Relaxed point defects in AsNa (P21/c)

Each is one defect in a periodic cell, named by the atoms that it adds and removes. Nearby atoms may have rearranged, and its site needn't be the most stable one. Unless it was free, the lattice is the bulk crystal's, which may come from another functional.

One Na vacancy (As64Na63, charge -1), relaxed in r2SCAN+rVV10:
127
Lattice="-11.3698 0 10.2084 1.0144 11.6276 10.2218 -1.0144 11.6276 -10.2218" pbc="T T T"
Na -1.325 13.916 -6.895
Na -4.89 12.582 -5.467
Na -2.308 10.714 -4.798
As -2.323 7.84 -3.939
As -2.27 13.613 -3.92
Na -5.838 9.356 -3.391
As -0.508 6.486 -2.991
As -6.637 12.234 -2.967
As -0.462 12.269 -2.942
As -0.461 18.083 -2.943
As -3.126 15.173 -2.166
As -3.146 9.373 -2.148
Na -3.957 6.477 -1.754
Na -3.944 12.278 -1.744
As -1.35 4.94 -1.252
As -7.495 10.69 -1.207
As -1.313 10.708 -1.197
As -1.31 16.518 -1.201
Na -0.915 2.208 -0.271
Na -7.472 7.781 -0.327
Na -1.301 7.792 -0.319
Na -7.498 13.575 -0.293
Na -1.292 13.607 -0.315
Na -1.279 19.428 -0.321
Na -4.912 9.67 0.335
Na -4.919 15.475 0.307
As -4.879 6.755 1.204
As -11.036 12.544 1.228
As -4.879 12.56 1.206
As -4.891 18.389 1.18
Na -8.69 16.653 1.557
Na -2.203 5.182 1.706
Na -2.249 10.995 1.746
Na -2.259 16.816 1.733
Na -2.228 22.652 1.711
Na -8.441 10.967 1.76
As -3.042 2.296 2.121
As -9.244 8.078 2.15
As -3.066 19.732 2.137
As -3.058 8.098 2.161
As -9.241 13.842 2.212
As -3.07 13.922 2.157
As -5.719 5.186 2.95
As -5.781 16.815 2.896
As -11.9 10.974 2.956
As -5.718 11.007 2.97
Na -6.583 19.713 3.334
Na -6.547 8.08 3.383
Na -0.342 8.094 3.382
Na -6.554 13.889 3.379
Na -0.355 13.901 3.384
Na -0.352 19.717 3.37
As -3.89 3.847 3.891
As -10.094 9.619 3.927
As -3.906 9.658 3.924
As -10.106 15.461 3.915
As -3.957 15.492 3.89
As -3.915 21.293 3.895
Na -3.907 18.386 4.75
Na -10.069 6.748 4.781
Na -3.866 6.749 4.779
Na -10.068 12.547 4.786
Na -3.871 12.589 4.801
Na -10.073 18.384 4.764
Na -1.268 4.885 5.407
Na -7.513 16.484 5.403
Na -1.314 16.517 5.436
Na -7.493 4.861 5.453
Na -7.494 10.669 5.464
Na -1.298 10.712 5.456
As -7.429 1.96 6.281
As -7.479 7.765 6.326
As -1.259 7.804 6.324
As -7.444 13.584 6.323
As -1.265 13.625 6.312
As -7.467 19.415 6.299
Na -4.82 3.537 6.832
Na -11.01 15.188 6.822
Na -4.832 15.172 6.841
Na -11.008 3.577 6.877
Na -4.82 9.35 6.86
Na -11.029 9.362 6.853
As -5.656 18.061 7.248
As -5.639 6.441 7.253
As -5.631 12.242 7.297
As 0.553 12.294 7.289
As -2.141 15.199 8.041
As -8.284 3.472 8.066
As -8.329 9.311 8.09
As -2.099 9.379 8.078
As -8.305 15.152 8.068
As -8.308 20.975 8.063
Na -9.105 0.647 8.506
Na -2.928 6.465 8.476
Na -9.118 12.249 8.493
Na -2.855 12.336 8.549
Na -9.119 18.08 8.47
Na -9.199 6.318 8.559
As -6.464 4.853 8.984
As -6.502 10.669 9.027
As -0.28 10.735 9.035
As -6.49 16.511 9.014
Na -6.496 7.736 9.908
Na -6.454 13.592 9.899
Na -3.909 9.675 10.53
Na -10.089 15.474 10.527
Na -3.874 15.483 10.528
Na -10.065 21.3 10.547
Na -10.105 9.655 10.559
As -10.091 6.747 11.424
As -10.067 12.567 11.418
As -3.87 12.575 11.421
As -10.057 18.373 11.409
Na -7.433 10.986 11.959
Na -7.423 16.799 11.953
As -8.278 8.101 12.382
As -8.244 13.914 12.365
As -10.888 5.192 13.171
As -10.912 11.025 13.184
As -4.713 11.011 13.167
As -10.908 16.816 13.158
Na -5.529 13.905 13.583
As -9.094 9.684 14.143
As -9.095 15.472 14.126
Na -9.047 12.591 15.021
Na -6.483 10.691 15.654
Na -10.002 9.386 17.071
